Relaxed point defects in RbCu3S2 (P-3m1)

Each is one defect in a periodic cell, named by the atoms that it adds and removes. Nearby atoms may have rearranged, and its site needn't be the most stable one. Unless it was free, the lattice is the bulk crystal's, which may come from another functional.

Cu in place of one S atom (Cu25Rb8S15, charge -2, atomic moments summing to 0.4 μB), relaxed in r2SCAN+rVV10:
48
Lattice="-5.2054 -9.016 0 -10.4108 0 0 0 0 -12.2302" pbc="T T T"
Cu -13.081 -8.944 -12.216
Cu -11.799 -6.712 -12.174
Cu -11.664 -2.25 -12.189
Cu -6.472 -2.29 -12.187
Cu -9.111 -6.76 -12.146
Cu -3.85 -2.289 -12.085
Cu -2.556 -0.003 -12.083
S -7.827 -1.476 -10.702
Cu -5.195 -6.06 -10.623
S -10.453 -5.965 -10.643
S -2.506 -1.544 -10.56
Rb -10.42 -9.007 -9.273
Rb -7.79 -4.49 -9.241
Rb -15.565 -9.013 -9.123
Rb -2.635 -4.555 -9.142
S -7.895 -7.547 -7.681
S -5.21 -2.897 -7.662
S -12.918 -7.575 -7.61
S -10.405 -3.031 -7.648
Cu -6.502 -6.73 -6.25
Cu -14.305 -6.755 -6.18
Cu -5.198 -4.501 -6.219
Cu -7.845 -9.012 -6.098
Cu -9.13 -6.79 -6.079
Cu -10.39 -4.516 -6.077
Cu -11.707 -2.264 -6.103
Cu -9.108 -2.297 -6.077
Cu -6.51 -2.241 -6.069
Cu -3.917 -2.204 -6.078
Cu -11.683 -6.798 -6.017
Cu -7.782 -0.021 -6.022
S -5.226 -5.999 -4.656
S -10.373 -5.976 -4.497
S -7.841 -1.56 -4.499
S -2.563 -1.5 -4.539
Rb -5.23 -0.005 -3.147
Rb -5.218 -8.926 -2.966
Rb -2.673 -4.533 -3.007
Rb -7.715 -4.558 -2.905
S -12.873 -7.543 -1.629
S -10.422 -3.002 -1.574
S -7.997 -7.683 -1.508
S -5.078 -2.795 -1.532
Cu -4.079 -6.726 -0.362
Cu -6.478 -6.63 -0.324
Cu -5.309 -4.618 -0.316
Cu -9.066 -2.26 -0.057
Cu -10.392 -4.503 -0.009
